Relaxed structures from a DFT study of Cl on O's site in amorphous In-Ga-Zn oxide (In:Ga:Zn = 1:2:1)

They can include metastable forms and reference structures, such as a clean host or a free molecule. Learned potentials proposed many of the starting structures, and made any amorphous part.

A periodic cell (ClGa36In18O98Zn18, charge +1), relaxed in r2SCAN:
171
Lattice="13.0268 0 0 0 13.0268 0 0 0 13.0268" pbc="T T T"
Ga 3.394 8.232 0.044
O 12.875 3.856 0.122
O 8.529 12.938 0.113
Ga 10.394 8.066 0.349
Ga 1.443 2.911 0.365
O 8.114 5.432 0.513
O 6.994 2.549 0.598
O 4.859 9.123 0.599
O 10.214 9.938 0.621
Ga 8.614 1.601 0.675
O 12.377 8.473 0.67
Ga 11.987 10.349 0.654
Ga 11.288 3.204 0.844
O 0.32 11.682 0.864
Ga 12.993 0.52 0.975
Zn 8.8 11.246 1.027
Ga 1.452 5.968 1.129
O 1.633 1.327 1.308
O 2.266 4.314 1.386
O 4.238 2.374 1.488
O 2.948 7.055 1.491
O 7.381 9.928 1.632
O 11.713 1.682 1.777
Ga 9.12 5.585 2.002
O 9.724 7.366 2.003
O 10.597 4.466 2.087
Zn 5.701 9.003 2.344
In 3.416 0.503 2.4
Ga 3.766 3.989 2.4
O 5.519 4.542 2.413
O 0.224 6.212 2.418
O 8.527 1.704 2.539
In 6.4 2.32 2.621
Ga 8.422 8.64 2.62
O 6.95 7.512 2.651
Zn 12.648 8.109 2.694
O 12.08 10.117 2.693
O 3.029 11.505 2.668
O 9.723 11.936 2.698
O 5.535 0.339 2.85
In 1.072 10.86 2.835
Ga 2.798 7.755 3.19
O 1.368 8.865 3.222
Ga 6.454 5.88 3.272
O 4.262 8.74 3.523
Cl 0.036 0.024 3.557
Ga 9.129 0.35 3.633
O 8.165 5.153 3.603
In 11.786 5.302 3.583
Zn 11.601 1.925 3.673
Ga 10.582 10.615 3.662
O 9.293 9.375 4.03
O 3.187 3.895 4.19
O 12.494 3.479 4.28
O 3.141 0.942 4.392
Ga 5.998 12.556 4.427
O 12.069 7.161 4.544
In 3.512 10.33 4.569
O 6.066 2.67 4.66
O 2.412 6.728 4.675
O 7.726 0.124 4.788
O 10.524 0.796 4.751
O 5.539 6.274 4.772
O 5.535 10.844 4.79
Zn 1.352 3.719 4.909
O 1.638 11.096 5.071
Zn 4.233 2.322 5.162
Zn 3.82 5.46 5.177
Ga 8.607 4.616 5.382
Ga 0.731 6.986 5.442
O 11.227 11.02 5.378
In 1.593 0.172 5.536
O 10.425 5.092 5.458
O 8.6 2.833 5.712
Ga 7.148 1.641 5.83
O 5.599 0.363 6.086
O 1.138 2.192 6.063
Zn 11.79 3.689 6.146
O 0.59 5.217 6.073
Zn 10.816 6.987 6.066
Ga 11.219 13.021 6.308
O 3.752 9.18 6.42
Ga 6.129 6.47 6.495
O 0.521 8.44 6.489
In 5.995 9.911 6.625
In 0.189 10.467 6.587
In 9.838 10.19 6.719
O 7.592 5.398 6.761
O 9.49 8.171 6.831
O 12.975 12.585 6.795
O 7.818 10.843 6.999
O 11.257 1.812 7.055
O 4.054 2.356 7.141
O 4.435 5.76 7.051
Zn 3.288 7.377 7.254
O 2.693 0.154 7.408
Zn 9.385 2.3 7.425
O 6.298 8.028 7.418
Ga 4.502 0.496 7.504
O 10.026 12.235 7.522
O 7.711 1.165 7.648
Ga 2.188 2.187 7.556
Ga 8.224 12.414 7.91
O 12.294 3.983 8.044
Ga 0.841 5.057 8.032
O 1.644 6.727 8.112
O 11.412 6.768 8.094
O 11.744 9.792 8.052
Ga 3.35 9.905 8.137
O 2.272 3.886 8.222
O 4.909 10.926 8.163
Zn 4.324 4.193 8.293
O 1.681 10.582 8.254
Zn 12.992 8.051 8.383
Ga 12.318 2.169 8.557
Ga 9.875 7.773 8.588
O 9.268 3.71 8.696
Zn 10.759 5.05 8.836
O 6.033 3.484 8.939
O 1.008 1.638 8.959
In 7.522 4.948 8.978
In 1.442 12.531 9.008
O 3.689 8.308 9.063
O 4.922 0.415 9.263
Zn 5.639 7.965 9.341
O 8.982 6.459 9.481
O 7.633 12.136 9.624
O 9.728 9.267 9.707
Zn 6.042 11.035 9.729
In 6.512 1.678 9.774
O 12.687 12.231 9.876
O 11.219 1.776 9.951
O 3.597 5.068 10.015
In 11.43 10.582 9.978
O 0.783 5.075 10.074
O 6.208 6.269 10.051
In 2.269 6.861 10.174
Zn 2.162 3.717 10.29
O 0.439 7.971 10.311
O 6.588 9.224 10.494
In 9.622 2.898 10.721
O 10.799 4.649 10.756
O 8.21 1.368 10.86
O 2.447 12.38 10.908
Ga 11.753 0.341 10.972
Ga 8.397 9.219 10.969
O 10.355 12.151 11.012
Ga 4.191 12.947 10.984
O 7.96 4.286 11.136
Ga 4.876 5.686 11.141
Ga 8.558 12.532 11.277
O 5.205 11.525 11.449
O 5.057 1.432 11.608
In 9.197 5.999 11.585
In 12.504 5.403 11.65
O 3.807 7.113 11.685
O 12.58 10.204 11.78
O 2.612 2.907 11.975
O 8.112 10.763 11.967
Zn 1.382 11.169 12.002
Ga 0.417 8.434 12.109
O 8.819 7.969 12.223
O 12.699 1.04 12.311
O 5.268 4.379 12.411
O 1.054 6.567 12.475
Ga 4.362 2.739 12.63
O 10.982 6.503 12.579
O 2.003 9.341 12.581
In 6.228 10.155 12.6
Ga 7.086 4.147 12.768
O 9.847 2.712 12.87

A periodic cell (ClGa36In18O98Zn18, charge +1), relaxed in HSE06:
171
Lattice="13.0268 0 0 0 13.0268 0 0 0 13.0268" pbc="T T T"
Ga 3.391 8.224 0.037
O 12.87 3.846 0.126
O 8.531 12.934 0.096
Ga 10.39 8.074 0.33
Ga 1.446 2.918 0.381
O 8.136 5.41 0.505
O 6.994 2.55 0.598
O 4.86 9.116 0.566
O 10.224 9.938 0.599
Ga 8.606 1.589 0.669
O 12.379 8.473 0.682
Ga 11.994 10.341 0.666
Ga 11.288 3.187 0.846
O 0.312 11.682 0.876
Ga 12.997 0.517 0.973
Zn 8.802 11.24 1.02
Ga 1.455 5.971 1.14
O 1.633 1.327 1.306
O 2.267 4.317 1.399
O 4.231 2.369 1.487
O 2.938 7.069 1.497
O 7.372 9.915 1.603
O 11.725 1.678 1.785
Ga 9.123 5.579 2
O 9.716 7.356 1.967
O 10.611 4.476 2.078
Zn 5.684 8.975 2.312
In 3.399 0.499 2.413
Ga 3.769 3.98 2.405
O 5.515 4.538 2.409
O 0.226 6.207 2.425
O 8.507 1.675 2.529
In 6.391 2.289 2.608
O 6.939 7.495 2.618
Ga 8.408 8.624 2.582
Zn 12.65 8.11 2.698
O 12.072 10.128 2.699
O 3.005 11.515 2.684
O 9.696 11.912 2.712
O 5.51 0.33 2.85
In 1.057 10.868 2.853
Ga 2.783 7.774 3.191
O 1.358 8.882 3.221
Ga 6.455 5.871 3.261
O 4.245 8.763 3.509
Cl 0.055 0.034 3.568
Ga 9.118 0.334 3.633
O 8.17 5.164 3.601
In 11.793 5.3 3.581
Zn 11.609 1.922 3.679
Ga 10.562 10.59 3.669
O 9.284 9.336 3.987
O 3.19 3.904 4.191
O 12.486 3.488 4.288
O 3.13 0.943 4.393
Ga 5.977 12.568 4.435
O 12.076 7.141 4.55
O 6.063 2.651 4.632
In 3.508 10.332 4.579
O 10.519 0.785 4.738
O 2.405 6.748 4.676
O 7.708 0.128 4.778
O 5.554 6.275 4.763
O 5.512 10.866 4.824
Zn 1.35 3.715 4.913
O 1.643 11.096 5.084
Zn 4.231 2.322 5.16
Zn 3.823 5.485 5.156
Ga 8.606 4.628 5.383
O 11.204 10.997 5.383
In 1.601 0.166 5.549
O 10.419 5.102 5.458
Ga 0.729 6.984 5.458
O 8.584 2.85 5.714
Ga 7.149 1.644 5.816
O 5.584 0.389 6.084
O 1.149 2.184 6.059
O 0.601 5.214 6.085
Zn 10.814 6.996 6.07
Zn 11.788 3.713 6.154
Ga 11.215 13.024 6.298
O 3.746 9.187 6.421
Ga 6.131 6.473 6.486
O 0.491 8.441 6.495
In 6.009 9.925 6.631
In 0.197 10.467 6.602
O 7.59 5.405 6.764
In 9.861 10.206 6.769
O 12.966 12.575 6.769
O 9.512 8.195 6.855
O 11.247 1.82 7.045
O 4.44 5.764 7.035
O 7.832 10.846 6.996
O 4.039 2.375 7.142
Zn 3.3 7.38 7.261
O 2.698 0.169 7.422
Zn 9.37 2.306 7.425
O 6.288 8.037 7.395
Ga 4.502 0.535 7.509
O 10.026 12.251 7.515
O 7.71 1.161 7.627
Ga 2.173 2.184 7.562
Ga 8.225 12.421 7.902
Ga 0.848 5.053 8.043
O 12.296 3.984 8.053
O 1.647 6.722 8.109
O 11.41 6.767 8.111
O 11.754 9.817 8.077
Ga 3.363 9.905 8.134
O 1.703 10.603 8.243
O 4.931 10.896 8.178
O 2.26 3.868 8.254
Zn 4.322 4.202 8.286
Zn 12.989 8.046 8.396
Ga 12.301 2.167 8.548
Ga 9.881 7.769 8.604
O 9.267 3.708 8.709
O 0.981 1.613 8.936
O 6.041 3.488 8.942
Zn 10.764 5.046 8.863
In 7.53 4.944 8.983
In 1.45 12.53 9.019
O 3.693 8.308 9.062
O 4.947 0.414 9.258
Zn 5.653 7.969 9.331
O 8.989 6.447 9.485
O 7.66 12.123 9.615
O 9.747 9.252 9.731
Zn 6.064 11.037 9.739
In 6.499 1.7 9.795
O 11.215 1.771 9.948
O 12.713 12.214 9.907
O 3.601 5.081 10.005
O 6.204 6.261 10.035
In 11.442 10.579 10.004
O 0.781 5.095 10.085
In 2.277 6.874 10.161
Zn 2.167 3.748 10.313
O 0.478 7.988 10.317
O 6.596 9.221 10.497
In 9.621 2.891 10.727
O 8.205 1.368 10.841
O 10.802 4.629 10.783
O 2.466 12.371 10.903
Ga 11.761 0.341 10.964
Ga 8.401 9.215 10.976
O 10.363 12.154 10.997
Ga 4.205 12.944 10.978
O 7.969 4.287 11.139
Ga 4.878 5.689 11.133
Ga 8.567 12.527 11.264
O 5.229 11.541 11.459
O 5.039 1.448 11.591
In 9.203 5.999 11.582
In 12.508 5.39 11.661
O 3.792 7.096 11.685
O 12.582 10.19 11.791
O 2.611 2.925 11.992
O 8.109 10.761 11.958
Zn 1.389 11.152 11.998
Ga 0.417 8.421 12.12
O 8.802 7.958 12.223
O 12.68 1.036 12.319
O 5.276 4.376 12.396
O 1.038 6.558 12.494
O 11.002 6.567 12.488
Ga 4.36 2.745 12.635
O 2.004 9.329 12.58
In 6.233 10.155 12.593
Ga 7.09 4.144 12.765
O 9.847 2.693 12.876

A periodic cell (Ga36In18O99Zn18), relaxed in r2SCAN:
171
Lattice="13.0268 0 0 0 13.0268 0 0 0 13.0268" pbc="T T T"
Ga 3.365 8.225 0.026
Ga 1.261 2.636 0.126
O 12.832 3.833 0.126
O 8.48 12.947 0.142
Ga 10.383 8.091 0.358
O 8.111 5.417 0.516
O 7.02 2.559 0.605
O 4.853 9.105 0.55
Ga 8.623 1.603 0.718
O 12.371 8.471 0.735
O 10.202 9.951 0.652
Ga 11.985 10.345 0.734
O 0.317 11.654 0.899
Ga 11.303 3.151 0.951
Ga 1.465 5.88 1.118
Zn 8.798 11.271 1.07
O 2.284 4.237 1.232
Ga 0.087 0.456 1.355
O 1.749 1.328 1.362
O 4.297 2.353 1.473
O 2.905 7.071 1.485
O 7.346 9.94 1.607
O 11.723 1.627 1.874
Ga 9.115 5.587 2.009
O 9.694 7.37 1.988
O 10.61 4.502 2.078
Ga 3.719 3.97 2.326
Zn 5.653 8.98 2.312
In 3.436 0.491 2.432
O 5.489 4.537 2.408
O 0.283 6.181 2.457
O 8.522 1.736 2.573
In 6.377 2.327 2.614
O 6.918 7.5 2.6
Ga 8.385 8.638 2.59
Zn 12.676 8.114 2.718
O 2.986 11.512 2.737
O 9.683 11.966 2.748
O 12.017 10.15 2.754
O 5.56 0.33 2.878
In 0.935 11.036 3.001
Ga 2.729 7.819 3.162
O 1.337 8.973 3.246
Ga 6.434 5.874 3.251
O 0.308 0.055 3.396
O 4.234 8.749 3.512
O 8.153 5.162 3.606
In 11.822 5.254 3.6
Ga 9.2 0.434 3.678
Ga 10.511 10.622 3.714
Zn 12.064 1.575 3.766
O 9.216 9.373 4.014
O 3.164 3.94 4.145
O 12.497 3.407 4.272
O 3.141 0.986 4.407
Ga 6.051 12.547 4.446
O 12.051 7.15 4.528
In 3.489 10.36 4.548
O 6.068 2.687 4.664
O 2.399 6.811 4.688
O 7.775 0.151 4.819
O 10.647 0.759 4.774
O 5.547 6.291 4.762
O 5.537 10.845 4.799
Zn 1.343 3.753 4.88
Zn 4.223 2.376 5.133
Zn 3.801 5.516 5.119
O 1.606 11.126 5.126
In 1.432 0.225 5.315
Ga 8.612 4.615 5.379
Ga 0.71 7.019 5.443
O 11.185 11.005 5.432
O 10.433 5.074 5.471
O 8.601 2.831 5.728
Ga 7.134 1.651 5.84
O 1.064 2.205 6.019
O 0.583 5.241 6.043
O 5.622 0.353 6.1
Zn 11.762 3.575 6.116
Zn 10.825 6.977 6.079
O 3.725 9.203 6.417
Ga 11.198 13.001 6.367
Ga 6.122 6.459 6.492
O 0.41 8.448 6.51
In 5.988 9.91 6.624
In 0.197 10.492 6.628
O 7.592 5.395 6.764
In 9.857 10.202 6.838
O 12.964 12.613 6.796
O 9.521 8.182 6.867
O 4.418 5.759 7.021
O 7.816 10.846 7.028
O 4.04 2.378 7.109
O 11.215 1.786 7.153
Zn 3.283 7.379 7.247
O 2.648 0.184 7.334
O 6.284 8.022 7.414
Ga 4.46 0.516 7.467
Ga 2.156 2.158 7.484
Zn 9.35 2.313 7.457
O 10.021 12.246 7.611
O 7.696 1.177 7.67
Ga 8.202 12.427 7.928
O 12.278 3.981 8.01
Ga 0.824 5.063 7.99
O 2.24 3.874 8.15
O 1.627 6.735 8.101
O 11.408 6.768 8.128
Ga 3.351 9.903 8.149
O 11.77 9.879 8.139
O 4.922 10.898 8.19
Zn 4.304 4.18 8.252
O 1.684 10.589 8.282
Zn 12.973 8.076 8.424
Ga 12.314 2.194 8.614
Ga 9.881 7.774 8.629
O 9.273 3.712 8.733
Zn 10.771 5.042 8.844
O 6.028 3.49 8.921
O 1.015 1.656 8.952
In 7.517 4.951 8.994
In 1.466 12.555 8.991
O 3.681 8.295 9.06
O 4.918 0.419 9.228
Zn 5.633 7.97 9.348
O 8.942 6.49 9.506
O 9.744 9.3 9.722
Zn 6.068 11.043 9.741
O 7.672 12.133 9.654
In 6.501 1.688 9.778
O 3.572 5.038 9.981
O 6.179 6.261 10.05
O 11.376 1.867 10.139
O 0.758 5.052 10.058
In 11.435 10.682 10.059
O 12.819 12.266 10.1
Zn 2.137 3.677 10.213
In 2.236 6.839 10.172
O 0.427 7.959 10.33
O 6.594 9.228 10.497
O 8.225 1.381 10.842
In 9.637 2.901 10.768
O 10.773 4.673 10.769
O 2.482 12.365 10.892
Ga 8.402 9.229 10.973
Ga 4.209 12.954 10.97
O 7.953 4.286 11.15
Ga 4.84 5.66 11.12
O 10.45 12.294 11.133
Ga 11.927 0.445 11.18
Ga 8.602 12.561 11.308
O 5.255 11.56 11.462
O 5.061 1.454 11.585
In 9.178 6.018 11.603
In 12.492 5.384 11.665
O 3.767 7.075 11.68
O 12.536 10.169 11.831
O 2.57 2.799 11.872
O 8.152 10.78 11.959
Zn 1.34 11.186 11.995
Ga 0.389 8.419 12.14
O 8.781 7.986 12.247
O 5.236 4.356 12.392
O 12.957 1.092 12.546
O 1.02 6.553 12.493
O 10.989 6.584 12.511
O 1.99 9.333 12.531
Ga 4.294 2.727 12.62
In 6.255 10.172 12.613
Ga 7.055 4.147 12.769
O 9.905 2.644 12.907

A periodic cell (ClGa36In18O98Zn18, charge -1), relaxed in r2SCAN:
171
Lattice="13.0268 0 0 0 13.0268 0 0 0 13.0268" pbc="T T T"
Ga 3.398 8.287 0.049
O 8.555 12.973 0.069
O 12.822 3.955 0.203
O 3.35 12.531 0.338
Ga 1.368 2.977 0.415
Ga 10.467 8.041 0.398
O 8.084 5.487 0.525
Ga 8.626 1.627 0.642
O 6.982 2.552 0.551
O 4.856 9.207 0.601
Ga 11.984 10.343 0.643
O 12.418 8.437 0.725
O 0.189 11.784 0.652
Ga 12.895 0.584 0.949
Ga 11.239 3.24 0.862
O 10.214 9.856 0.948
Zn 8.852 11.279 0.976
Ga 1.429 6 1.102
O 1.433 1.485 1.446
O 2.267 4.367 1.397
O 4.245 2.427 1.504
O 2.914 7.105 1.46
O 7.392 9.997 1.662
O 11.559 1.676 1.772
Ga 9.099 5.614 2.018
O 10.557 4.477 2.132
O 9.72 7.377 2.058
In 3.302 0.391 2.188
Ga 3.766 4.035 2.421
O 5.442 4.74 2.365
Zn 5.714 9.073 2.353
O 8.472 1.673 2.496
In 6.32 2.136 2.525
O 0.265 6.252 2.452
Ga 8.488 8.732 2.611
O 9.825 11.991 2.621
Zn 12.755 8.185 2.737
O 12.302 10.191 2.653
In 1.421 10.906 2.721
O 5.443 0.179 2.764
O 6.987 7.629 2.756
Ga 2.811 7.688 3.185
Ga 6.434 5.971 3.279
O 4.253 8.732 3.496
O 1.448 8.863 3.452
Ga 10.765 10.685 3.524
Ga 9.119 0.333 3.581
O 8.131 5.209 3.607
In 11.803 5.324 3.574
Cl 12.998 13.013 3.58
Zn 11.633 1.885 3.68
O 9.374 9.526 4.031
O 3.11 0.823 4.229
O 3.201 3.853 4.207
O 12.491 3.482 4.271
Ga 5.887 12.473 4.383
O 6.043 2.612 4.523
O 7.653 0.045 4.647
O 12.102 7.168 4.566
O 2.459 6.635 4.654
O 10.459 0.805 4.752
O 5.55 6.31 4.818
In 3.375 10.03 4.815
Zn 1.353 3.732 4.907
O 5.358 10.803 4.873
Zn 4.211 2.196 5.055
Zn 3.872 5.397 5.2
O 1.694 11.109 5.168
O 11.302 10.994 5.302
Ga 8.591 4.627 5.355
O 10.419 5.08 5.443
Ga 0.787 6.995 5.43
In 1.609 0.16 5.524
O 8.556 2.843 5.65
Ga 7.155 1.578 5.708
O 5.528 0.413 5.964
O 1.181 2.182 6.037
Zn 11.755 3.655 6.124
O 0.611 5.223 6.077
Zn 10.87 6.949 6.084
In 9.636 10.15 6.264
Ga 11.219 12.981 6.261
Ga 6.145 6.476 6.538
O 0.665 8.445 6.489
O 3.774 9.007 6.572
In 0.169 10.466 6.621
In 5.954 9.874 6.689
O 7.604 5.395 6.766
O 9.518 8.169 6.76
O 7.745 10.873 6.827
O 12.971 12.595 6.768
O 11.239 1.788 7.028
O 4.067 2.41 7.071
O 4.469 5.715 7.08
O 2.743 0.207 7.44
Zn 9.348 2.288 7.371
Zn 3.299 7.255 7.399
O 10.037 12.077 7.381
Ga 4.571 0.6 7.492
O 7.79 1.073 7.471
O 6.347 8.01 7.491
Ga 2.2 2.161 7.552
Ga 8.278 12.357 7.86
O 12.28 3.958 8.014
Ga 0.822 5.025 8.034
O 11.424 6.77 8.068
O 11.867 9.7 8.112
O 2.268 3.859 8.243
O 1.63 6.676 8.177
Zn 4.313 4.169 8.312
Ga 3.328 9.818 8.276
O 1.714 10.591 8.253
O 4.904 10.773 8.262
Zn 0.018 8.066 8.39
Ga 12.316 2.13 8.523
Ga 9.91 7.847 8.537
O 9.257 3.705 8.661
Zn 10.743 5.064 8.804
O 1.009 1.629 8.965
O 6.03 3.524 8.971
In 7.538 4.978 8.98
O 5.231 0.312 9.12
In 1.565 12.506 9.111
O 3.684 8.226 9.178
O 9.015 6.494 9.442
Zn 5.673 8.046 9.426
O 9.695 9.312 9.634
O 7.832 11.938 9.574
Zn 5.956 11.429 9.712
In 6.385 1.766 9.947
O 11.209 1.769 9.916
In 11.422 10.616 9.929
O 12.742 12.246 9.891
O 0.742 5.02 10.093
O 3.58 5.041 10.062
O 6.218 6.295 10.061
Zn 2.122 3.664 10.292
In 2.231 6.795 10.266
O 0.487 7.972 10.317
O 6.597 9.251 10.612
In 9.615 2.894 10.682
O 10.781 4.673 10.724
O 8.193 1.351 10.791
Ga 8.429 9.253 10.943
O 2.642 12.222 10.856
Ga 11.822 0.371 10.973
O 10.407 12.206 11.012
O 7.964 4.307 11.14
Ga 4.88 5.717 11.137
Ga 8.595 12.516 11.234
O 4.927 1.554 11.557
In 9.213 6.025 11.571
O 5.569 11.795 11.564
In 12.476 5.416 11.664
O 3.807 7.114 11.737
Ga 4.131 12.895 11.726
O 12.188 9.959 11.782
O 2.541 2.962 12.029
O 8.25 10.752 12.021
Ga 0.384 8.532 12.074
O 8.953 8.007 12.19
O 12.64 1.244 12.306
O 5.274 4.419 12.41
O 1.048 6.587 12.445
Zn 1.908 11.41 12.541
O 1.979 9.403 12.637
In 6.299 10.185 12.598
Ga 4.295 2.838 12.664
O 10.956 6.395 12.709
O 9.805 2.794 12.847
Ga 7.086 4.184 12.784

A periodic cell (ClGa36In18O98Zn18, charge -1), relaxed in HSE06:
171
Lattice="13.0268 0 0 0 13.0268 0 0 0 13.0268" pbc="T T T"
Ga 3.401 8.284 0.042
O 8.569 12.974 0.037
O 12.822 3.939 0.211
O 3.344 12.524 0.347
Ga 1.378 2.985 0.448
Ga 10.471 8.037 0.393
O 8.094 5.482 0.53
Ga 8.631 1.621 0.617
O 6.988 2.55 0.552
O 4.868 9.199 0.568
Ga 11.991 10.338 0.637
O 0.171 11.79 0.642
O 12.416 8.434 0.722
Ga 12.887 0.586 0.936
Ga 11.236 3.239 0.871
O 10.224 9.856 0.928
Zn 8.858 11.277 0.952
Ga 1.434 6.002 1.113
O 1.429 1.471 1.439
O 2.262 4.368 1.427
O 4.272 2.443 1.529
O 2.892 7.131 1.461
O 7.396 10.005 1.631
O 11.567 1.682 1.779
Ga 9.093 5.623 2.026
O 9.706 7.386 2.046
O 10.557 4.491 2.137
In 3.253 0.323 2.214
O 5.353 4.921 2.327
Zn 5.703 9.084 2.326
Ga 3.782 4.053 2.434
O 0.256 6.247 2.448
O 8.456 1.619 2.466
In 6.31 1.992 2.483
Ga 8.484 8.75 2.593
O 12.304 10.193 2.642
O 9.829 11.977 2.613
Zn 12.762 8.181 2.73
In 1.408 10.91 2.747
O 5.402 0.092 2.758
O 6.982 7.675 2.78
Ga 2.804 7.717 3.178
Ga 6.419 6.02 3.283
O 1.437 8.879 3.443
O 4.223 8.791 3.473
Ga 10.774 10.682 3.515
Ga 9.12 0.309 3.569
O 8.115 5.244 3.61
In 11.809 5.322 3.573
Cl 12.999 13.019 3.597
Zn 11.639 1.886 3.687
O 9.371 9.534 4.014
O 3.103 0.813 4.234
O 3.214 3.867 4.216
O 12.487 3.493 4.281
O 6.036 2.57 4.441
Ga 5.866 12.455 4.402
O 7.632 0.038 4.609
O 2.459 6.661 4.643
O 12.116 7.144 4.576
O 10.447 0.797 4.741
O 5.565 6.34 4.84
Zn 1.359 3.727 4.913
In 3.378 10.02 4.858
O 5.339 10.803 4.93
Zn 4.207 2.203 5.036
Zn 3.879 5.433 5.186
O 1.707 11.102 5.182
O 11.298 10.971 5.293
Ga 8.578 4.649 5.351
O 10.407 5.085 5.441
Ga 0.795 6.99 5.443
In 1.615 0.15 5.534
O 8.525 2.868 5.637
Ga 7.157 1.577 5.665
O 5.523 0.435 5.954
O 1.194 2.172 6.031
Zn 11.749 3.67 6.128
O 0.644 5.22 6.093
Zn 10.872 6.949 6.089
In 9.614 10.152 6.221
Ga 11.215 12.974 6.247
O 0.667 8.443 6.493
Ga 6.147 6.479 6.557
O 3.776 9.001 6.598
In 0.177 10.462 6.639
In 5.958 9.873 6.718
O 12.964 12.581 6.741
O 7.601 5.399 6.779
O 9.54 8.192 6.766
O 7.742 10.87 6.806
O 11.227 1.79 7.016
O 4.059 2.428 7.058
O 4.471 5.716 7.081
O 10.032 12.062 7.345
O 2.754 0.221 7.45
O 7.806 1.055 7.409
Zn 9.328 2.299 7.355
Zn 3.309 7.249 7.436
Ga 4.577 0.639 7.484
O 6.346 8.014 7.5
Ga 2.191 2.154 7.553
Ga 8.284 12.354 7.834
O 12.284 3.958 8.015
Ga 0.837 5.009 8.049
O 11.416 6.772 8.073
O 11.913 9.704 8.144
O 1.632 6.663 8.193
O 1.742 10.617 8.247
O 2.266 3.831 8.281
Zn 4.316 4.17 8.31
Ga 3.338 9.816 8.296
O 4.916 10.757 8.285
Zn 0.021 8.055 8.402
Ga 12.299 2.126 8.509
Ga 9.909 7.846 8.54
O 9.255 3.702 8.668
Zn 10.747 5.063 8.817
O 0.981 1.601 8.934
O 6.035 3.522 8.992
In 7.545 4.97 8.994
O 5.25 0.35 9.103
In 1.571 12.51 9.121
O 3.685 8.228 9.198
O 9.021 6.487 9.445
Zn 5.681 8.042 9.442
O 9.715 9.301 9.646
O 7.834 11.954 9.55
Zn 5.952 11.487 9.705
O 11.2 1.766 9.906
In 11.443 10.605 9.942
O 12.758 12.236 9.902
In 6.366 1.786 9.991
O 0.739 5.019 10.111
O 3.58 5.047 10.064
O 6.211 6.277 10.054
Zn 2.132 3.682 10.327
In 2.231 6.788 10.276
O 0.514 7.969 10.329
O 6.619 9.218 10.638
In 9.618 2.894 10.681
O 10.788 4.665 10.734
O 8.189 1.359 10.779
Ga 8.446 9.246 10.948
O 2.639 12.241 10.862
Ga 11.82 0.368 10.955
O 10.41 12.201 10.975
Ga 4.88 5.711 11.139
O 7.98 4.312 11.153
Ga 8.606 12.514 11.207
O 4.919 1.546 11.583
In 9.226 6.02 11.571
O 5.553 11.785 11.562
In 12.479 5.397 11.681
O 3.798 7.095 11.745
Ga 4.125 12.888 11.748
O 12.201 9.948 11.783
O 8.248 10.757 11.998
O 2.551 2.973 12.063
Ga 0.394 8.524 12.081
O 8.972 7.996 12.183
O 12.604 1.236 12.303
O 5.289 4.404 12.393
O 1.037 6.573 12.458
Zn 1.898 11.409 12.542
O 1.984 9.398 12.636
In 6.305 10.18 12.572
Ga 4.303 2.837 12.69
O 10.963 6.396 12.694
O 9.811 2.793 12.848
Ga 7.093 4.186 12.792
